Relaxed crystal structures

KSeO3 (P321), relaxed in r2SCAN:
{"group": "P321", "cell": {"a": 10.105, "c": 6.758}, "sites": [["K", "3e", 0.6188, 0, 0], ["K", "3f", 0.2832, 0, 0.5], ["Se", "2c", 0, 0, 0.189], ["Se", "2d", "1/3", "2/3", 0.6658], ["Se", "2d", "1/3", "2/3", 0.287], ["O", "6g", 0.1641, 0.1453, 0.2555], ["O", "6g", 0.5435, 0.1577, 0.2713], ["O", "6g", 0.4903, 0.2137, 0.7773]]}

KSeO3 (P21/m), relaxed in r2SCAN:
{"group": "P2_1/m", "cell": {"a": 8.027, "b": 6.22, "c": 7.823, "beta": 90.95}, "sites": [["K", "2e", 0.1296, 0.25, 0.9284], ["K", "2e", 0.665, 0.25, 0.7201], ["Se", "2e", 0.6825, 0.25, 0.2166], ["Se", "2e", 0.0559, 0.25, 0.377], ["O", "2e", 0.8163, 0.25, 0.397], ["O", "2e", 0.7974, 0.25, 0.0469], ["O", "4f", 0.5772, 0.0289, 0.2357], ["O", "4f", 0.084, 0.038, 0.2548]]}

TeSeO3 (Pnma), relaxed in r2SCAN:
{"group": "Pnma", "cell": {"a": 6.806, "b": 7.136, "c": 6.187}, "sites": [["Se", "4b", 0, 0, 0.5], ["Te", "4c", 0.0257, 0.25, -0.0012], ["O", "4c", 0.0355, 0.25, 0.3212], ["O", "8d", 0.2029, 0.0464, 0.9813]]}

NaSeO3 (P21/m), relaxed in r2SCAN:
{"group": "P2_1/m", "cell": {"a": 7.361, "b": 5.892, "c": 7.412, "beta": 89.17}, "sites": [["Na", "2e", 0.0831, 0.25, 0.9437], ["Na", "2e", 0.6892, 0.25, 0.741], ["Se", "2e", 0.6433, 0.25, 0.2365], ["Se", "2e", 0.0567, 0.25, 0.3656], ["O", "2e", 0.8025, 0.25, 0.4155], ["O", "2e", 0.7639, 0.25, 0.0507], ["O", "4f", 0.5311, 0.0177, 0.2667], ["O", "4f", 0.0757, 0.0279, 0.2304]]}

CsSeO3 (P21/m), relaxed in r2SCAN:
{"group": "P2_1/m", "cell": {"a": 8.73, "b": 6.713, "c": 8.131, "beta": 93.34}, "sites": [["Cs", "2e", 0.1312, 0.25, 0.9135], ["Cs", "2e", 0.6416, 0.25, 0.7025], ["Se", "2e", 0.7081, 0.25, 0.2275], ["Se", "2e", 0.0654, 0.25, 0.3827], ["O", "2e", 0.844, 0.25, 0.3946], ["O", "2e", 0.7991, 0.25, 0.0578], ["O", "4f", 0.6106, 0.0467, 0.2522], ["O", "4f", 0.0933, 0.0531, 0.2679]]}

SbAsO3 (P21/c), relaxed in r2SCAN:
{"group": "P2_1/n", "cell": {"a": 5.495, "b": 14.237, "c": 4.629, "beta": 91.99}, "sites": [["Sb", "4e", 0.2467, 0.1041, 0.0765], ["As", "4e", 0.3313, 0.3469, 0.0437], ["O", "4e", 0.4057, 0.2267, 0.0947], ["O", "4e", 0.6242, 0.3917, 0.1671], ["O", "4e", 0.9126, 0.1401, 0.1764]]}
